Relaxed surfaces of Sn2GeSi (I-42d)

Miller indices refer to the conventional cell with roughly a = 6.1 Å, c = 12.3 Å. A slab's termination, or an adsorbate's site, needn't be the most stable one. Unless it was free, the lattice is the bulk crystal's, which may come from another functional.

A (001) slab (6 Ge, 6 Si and 12 Sn atoms), relaxed in r2SCAN with the first 12 atoms held:
24
Lattice="6.0712 0 0 0 6.0712 0 0 0 30.9647" pbc="T T F"
Si 0 0 11.69
Ge 3.036 3.036 11.69
Sn 1.482 1.518 13.207
Sn 4.589 4.553 13.207
Ge 3.036 0 14.724
Si 0 3.036 14.724
Sn 4.553 1.553 16.241
Sn 1.518 4.518 16.241
Ge 0 0 17.758
Si 3.036 3.036 17.758
Sn 1.553 1.518 19.274
Sn 4.518 4.553 19.274
Sn 4.224 4.3 6.823
Sn 2.22 2.223 7.697
Ge 5.977 3.137 8.585
Si 3.114 6.015 8.598
Sn 4.611 1.48 10.159
Sn 1.518 4.649 10.155
Ge 6.042 3.092 20.815
Si 3.092 6.04 20.808
Sn 4.45 1.566 22.394
Sn 1.578 4.539 22.384
Si 0.791 0.862 23.124
Ge 2.405 2.463 23.968

A (100) slab (8 Ge, 8 Si and 16 Sn atoms), relaxed in r2SCAN:
32
Lattice="6.0712 0 0 0 12.1343 0 0 0 26.4225" pbc="T T F"
Ge 0.398 11.267 7.185
Si 1.818 9.453 8.124
Sn 4.995 4.914 8.251
Sn 1.155 7.017 8.705
Sn 4.331 10.423 8.723
Sn 1.14 0.984 8.973
Si 0.058 3.158 9.992
Ge 3.258 6.013 10.076
Si 3.184 0.057 10.235
Ge 0.074 9.113 10.221
Sn 4.707 1.633 11.627
Sn 1.682 4.465 11.602
Sn 1.678 10.64 11.749
Sn 4.632 7.538 11.78
Si 0.172 6.01 13.14
Ge 0.099 0.036 13.178
Ge 3.135 2.998 13.245
Si 3.207 9.158 13.283
Sn 1.596 7.63 14.643
Sn 4.714 4.528 14.674
Sn 1.671 1.401 14.796
Sn 4.718 10.703 14.82
Si 0.148 2.976 16.187
Ge 3.11 6.055 16.201
Ge 0.223 9.155 16.346
Si 3.094 12.01 16.43
Sn 4.176 2.05 17.45
Sn 1.295 4.745 17.699
Sn 4.19 8.151 17.718
Sn 1.959 10.254 18.172
Si 4.854 5.715 18.299
Ge 3.433 3.901 19.237

A (001) slab (12 Ge, 12 Si and 24 Sn atoms), relaxed in r2SCAN with the first 28 atoms held:
48
Lattice="6.0712 0 0 0 12.1425 0 0 0 32.4815" pbc="T T F"
Sn 4.553 1.482 11.69
Sn 1.518 4.589 11.69
Sn 4.553 7.554 11.69
Sn 1.518 10.66 11.69
Si 3.036 0 13.207
Ge 0 3.036 13.207
Si 3.036 6.071 13.207
Ge 0 9.107 13.207
Sn 1.553 1.518 14.724
Sn 4.518 4.553 14.724
Sn 1.553 7.589 14.724
Sn 4.518 10.625 14.724
Ge 0 0 16.241
Si 3.036 3.036 16.241
Ge 0 6.071 16.241
Si 3.036 9.107 16.241
Sn 4.553 1.553 17.758
Sn 1.518 4.518 17.758
Sn 4.553 7.624 17.758
Sn 1.518 10.589 17.758
Ge 3.036 0 19.274
Si 0 3.036 19.274
Ge 3.036 6.071 19.274
Si 0 9.107 19.274
Sn 1.482 1.518 20.791
Sn 4.589 4.553 20.791
Sn 1.482 7.589 20.791
Sn 4.589 10.625 20.791
Si 5.73 2.246 7.235
Ge 4.282 0.391 7.951
Sn 1.204 7.932 8.304
Sn 1.74 1.333 8.646
Sn 5.042 10.091 8.749
Sn 5.068 4.071 8.949
Si 0.032 0.002 10.15
Si 0.098 6.187 10.08
Ge 2.944 9.048 10.106
Ge 3.002 3.06 10.191
Si 0.02 0.025 22.291
Ge 2.989 9.13 22.318
Ge 2.913 3.175 22.416
Si 0.072 6.034 22.367
Sn 4.064 1.018 23.537
Sn 4.085 7.046 23.735
Sn 1.27 10.503 23.844
Sn 1.771 4.966 24.187
Ge 4.83 9.491 24.558
Si 3.376 11.347 25.255

A (112) slab (6 Ge, 6 Si and 12 Sn atoms), relaxed in r2SCAN with the first 8 atoms held:
24
Lattice="7.4324 0 0 0 8.586 0 0 0 22.1854" pbc="T T F"
Sn 0.013 4.268 10.644
Sn 3.729 6.465 10.644
Sn 7.416 0.025 10.685
Sn 3.7 2.121 10.685
Si 4.953 0 11.541
Si 1.237 2.147 11.541
Ge 4.953 4.293 11.541
Ge 1.237 6.44 11.541
Sn 6.224 2.15 6.709
Sn 2.508 8.583 6.709
Sn 2.561 4.252 7.736
Sn 6.277 6.481 7.736
Ge 0.14 0.167 7.981
Ge 3.856 1.98 7.981
Si 7.406 4.161 7.999
Si 3.69 6.572 7.999
Sn 4.787 0.134 14.191
Sn 1.071 2.013 14.191
Sn 4.946 4.131 14.247
Sn 1.229 6.601 14.247
Si 2.345 4.265 14.416
Si 6.061 6.467 14.416
Ge 2.429 0.068 15.494
Ge 6.145 2.079 15.494

A (101) slab (12 Ge, 12 Si and 24 Sn atoms), relaxed in r2SCAN with the first 22 atoms held:
48
Lattice="6.0712 0 0 0 13.5684 0 0 0 30.5686" pbc="T T F"
Sn 1.518 6.119 11.859
Sn 4.553 12.903 11.859
Ge 3.036 4.068 12.57
Ge 0 10.852 12.57
Sn 1.482 2.032 13.248
Sn 4.518 8.816 13.248
Ge 0 6.781 13.927
Ge 3.036 13.565 13.927
Sn 4.553 4.729 14.637
Sn 1.518 11.513 14.637
Si 0 2.709 15.284
Si 3.036 9.493 15.284
Sn 4.589 0.674 15.963
Sn 1.553 7.458 15.963
Si 3.036 5.422 16.642
Si 0 12.206 16.642
Sn 1.518 3.402 17.289
Sn 4.553 10.187 17.289
Ge 3.036 1.351 17.999
Ge 0 8.135 17.999
Sn 4.518 6.1 18.678
Sn 1.482 12.884 18.678
Ge 5.409 0.766 7.235
Ge 0.064 9.478 8.038
Ge 3.466 2.306 8.348
Sn 4.871 11.908 8.297
Sn 2.61 4.909 8.443
Sn 1.373 0.725 9.128
Sn 4.597 7.344 9.147
Si 0.229 5.358 9.736
Si 2.845 12.215 9.882
Sn 1.412 10.064 10.413
Sn 4.669 3.427 10.549
Si 0.007 1.359 11.241
Si 3.065 8.102 11.179
Ge 3.06 10.852 19.329
Ge 0.031 4.102 19.398
Sn 1.619 8.752 20.04
Sn 4.409 2.117 20.184
Si 5.861 13.55 20.692
Si 3.308 6.859 20.85
Sn 1.627 4.85 21.445
Sn 4.453 11.442 21.493
Sn 1.841 0.319 22.227
Sn 5.708 7.339 22.16
Si 0.472 9.908 22.174
Si 3.071 2.688 22.478
Ge 2.34 11.431 23.295

A (110) slab (6 Ge, 6 Si and 12 Sn atoms), relaxed in r2SCAN:
24
Lattice="7.4324 0 0 -2.473 7.0089 0 0 0 25.0626" pbc="T T F"
Ge 2.607 3.396 6.796
Si -2.379 6.956 6.88
Sn 2.78 5.93 7.632
Sn 0.266 2.429 7.66
Sn -1.353 6.188 9.2
Ge 3.616 0.079 9.323
Sn 3.608 2.739 9.254
Si 6.085 3.579 9.31
Ge 7.356 0.055 11.418
Sn -0.08 2.712 11.45
Si 2.39 3.57 11.418
Sn 2.378 6.183 11.518
Sn 3.614 2.679 13.545
Si 3.627 0.066 13.644
Ge 6.119 3.559 13.645
Sn -1.316 6.216 13.613
Ge 2.38 3.583 15.74
Si 7.321 0.074 15.753
Sn 2.372 6.243 15.809
Sn -0.117 2.684 15.863
Sn 4.017 2.425 17.431
Sn -0.97 5.934 17.402
Si -1.143 3.452 18.183
Ge 1.371 6.9 18.266

A (116) slab (12 Ge, 12 Si and 24 Sn atoms), relaxed in r2SCAN with the first 20 atoms held:
48
Lattice="8.586 0 0 0 14.2366 0 0 0 25.2572" pbc="T T F"
Ge 0 6.469 10.799
Si 4.293 6.469 10.799
Ge 2.147 13.588 10.799
Si 6.44 13.588 10.799
Sn 2.121 1.962 11.246
Sn 0.025 9.08 11.246
Sn 6.465 1.917 11.267
Sn 4.268 9.035 11.267
Si 0 2.586 12.629
Ge 4.293 2.586 12.629
Si 2.147 9.704 12.629
Ge 6.44 9.704 12.629
Sn 4.318 5.197 13.075
Sn 8.561 5.151 13.097
Sn 2.172 12.269 13.097
Sn 6.414 12.315 13.075
Ge 2.147 5.82 14.458
Si 6.44 5.82 14.458
Ge 0 12.939 14.458
Si 4.293 12.939 14.458
Ge 0.845 0.006 7.238
Sn 4.202 2.678 7.327
Sn 6.492 8.742 7.539
Si 3.129 0.392 7.973
Sn 0.067 2.34 8.167
Sn 2.117 8.963 8.391
Ge 4.47 10.125 8.819
Ge 6.317 3.345 8.922
Si 2.243 3.481 8.909
Si 8.422 10.157 8.867
Sn 6.418 6.109 9.296
Sn 2.167 6.087 9.404
Sn 4.329 12.797 9.359
Sn 8.585 12.817 9.383
Sn 4.297 1.239 14.868
Sn 0.039 1.309 14.896
Sn 6.273 8.509 15.066
Sn 2.251 8.58 15.05
Si 8.532 9.651 15.868
Sn 3.037 3.946 16.302
Si 2.152 1.449 16.42
Ge 6.453 1.516 16.433
Ge 4.265 9.156 16.826
Sn 5.958 4.365 16.857
Sn 4.031 11.978 16.888
Sn 0.043 12.088 16.967
Si 6.269 13.374 16.997
Ge 2.143 13.632 18.041

A (211) slab (16 Ge, 16 Si and 32 Sn atoms), relaxed in r2SCAN with the first 26 atoms held:
64
Lattice="11.356 0 0 0.0087 14.8648 0 0 0 24.8785" pbc="T T F"
Sn 0.013 6.209 10.467
Sn 0.017 13.641 10.467
Ge 6.492 4.956 10.768
Ge 6.496 12.388 10.768
Sn 7.328 0.015 11.084
Sn 7.333 7.448 11.084
Si 2.437 6.194 11.43
Si 2.441 13.627 11.43
Sn 3.235 1.225 11.73
Sn 3.24 8.658 11.73
Si 9.733 0.001 12.093
Si 9.737 7.433 12.093
Sn 10.517 2.464 12.439
Sn 10.522 9.896 12.439
Ge 5.678 1.24 12.755
Ge 5.682 8.672 12.755
Sn 6.5 3.732 13.117
Sn 6.504 11.164 13.117
Ge 1.623 2.479 13.417
Ge 1.627 9.911 13.417
Sn 2.464 4.971 13.733
Sn 2.468 12.403 13.733
Si 8.924 3.718 14.08
Si 8.928 11.15 14.08
Sn 9.727 6.181 14.38
Sn 9.731 13.613 14.38
Ge 3.029 6.199 7.311
Ge 3.253 13.84 7.545
Ge 0.497 7.172 7.945
Ge 0.721 14.413 7.912
Sn 9.084 6.5 7.969
Sn 4.736 8.087 8.23
Sn 4.895 0.832 8.437
Si 7.506 1.031 8.544
Si 7.37 8.55 8.691
Sn 7.974 11.242 8.714
Sn 0.898 1.954 8.882
Sn 0.819 9.612 8.935
Sn 8.108 3.659 9.098
Si 3.324 2.61 9.447
Si 3.34 9.955 9.432
Sn 4.011 5.117 9.698
Sn 4.049 12.492 9.736
Ge 10.581 3.656 10.074
Ge 10.356 11.158 10.058
Si 4.815 4.77 14.792
Si 4.877 12.421 14.876
Sn 5.726 7.228 15.133
Sn 5.546 0.174 15.181
Ge 0.828 6.038 15.548
Ge 8.142 0.532 15.576
Si 2.07 1.768 15.627
Ge 0.576 12.885 15.659
Sn 1.5 8.709 15.812
Si 4.135 9.076 16.067
Si 10.943 10.675 16.24
Ge 8.146 7.175 16.36
Sn 8.42 9.882 16.384
Sn 4.349 2.811 16.618
Sn 8.918 2.832 16.643
Si 0.054 1.928 16.928
Sn 5.531 11.033 17.041
Sn 1.606 4.018 17.389
Sn 1.6 14.717 17.47

A (102) slab (10 Ge, 10 Si and 20 Sn atoms), relaxed in r2SCAN:
40
Lattice="6.0712 0 0 0 17.1663 0 0 0 22.9132" pbc="T T F"
Ge 0.133 12.868 6.795
Ge 0.154 17.162 6.797
Si 0.117 4.295 6.853
Si 0.097 8.586 6.858
Sn 4.891 2.165 7.616
Sn 4.912 6.431 7.629
Sn 4.863 15.024 7.643
Sn 4.88 10.709 7.652
Sn 1.3 4.286 9.24
Sn 1.349 8.62 9.203
Sn 1.373 12.874 9.23
Ge 2.868 2.132 9.289
Ge 2.871 6.436 9.277
Si 2.886 10.737 9.297
Si 2.885 15.014 9.309
Sn 1.326 17.122 9.268
Sn 4.416 15.032 11.447
Sn 4.442 2.143 11.457
Si 5.952 4.291 11.452
Sn 4.416 6.42 11.467
Ge 5.981 8.583 11.452
Sn 4.389 10.726 11.457
Ge 5.981 12.869 11.462
Si 5.952 17.161 11.461
Ge 2.868 2.154 13.624
Sn 1.326 4.33 13.645
Si 2.885 6.438 13.605
Si 2.886 10.716 13.616
Ge 2.871 15.016 13.636
Sn 1.3 0 13.673
Sn 1.373 8.578 13.683
Sn 1.349 12.832 13.71
Sn 4.891 2.12 15.297
Sn 4.863 6.428 15.27
Sn 4.88 10.743 15.261
Sn 4.912 15.021 15.284
Ge 0.154 4.29 16.116
Ge 0.133 8.584 16.118
Si 0.097 12.867 16.056
Si 0.117 17.157 16.06

A (114) slab (10 Ge, 10 Si and 20 Sn atoms), relaxed in r2SCAN with the first 16 atoms held:
40
Lattice="8.586 0 0 4.293 10.5133 0 0 0 25.4575" pbc="T T F"
Si 4.293 7.003 10.871
Ge 8.586 7.003 10.871
Sn 4.268 9.61 10.885
Sn 8.611 9.651 10.856
Sn 2.121 2.642 12.095
Sn 6.465 2.601 12.124
Ge 6.44 10.506 12.109
Si 10.733 10.506 12.109
Ge 4.293 3.497 13.348
Si 8.586 3.497 13.348
Sn 4.318 6.145 13.334
Sn 8.561 6.104 13.363
Si 6.44 7 14.587
Ge 10.733 7 14.587
Sn 6.465 9.608 14.601
Sn 10.707 9.649 14.572
Sn 6.544 9.712 6.759
Ge 9.884 6.916 7.142
Sn 10.734 9.345 7.726
Si 7.632 7.593 7.799
Sn 8.66 2.663 7.874
Si 4.234 0.032 8.351
Ge 4.466 10.479 8.355
Sn 4.303 2.543 8.938
Si 1.996 3.48 9.58
Ge 6.68 3.464 9.555
Sn 6.416 6.119 9.584
Sn 10.732 6.107 9.614
Sn 4.471 2.568 15.897
Sn 8.422 2.634 15.858
Si 8.604 10.432 15.885
Ge 4.284 10.451 15.878
Si 2.163 3.529 16.526
Sn 6.36 6.065 17.038
Sn 10.721 6.043 17.131
Ge 6.452 3.378 17.578
Si 4.231 7.467 17.667
Ge 8.55 7.486 17.663
Sn 9.219 9.884 18.442
Sn 12.281 9.84 18.472
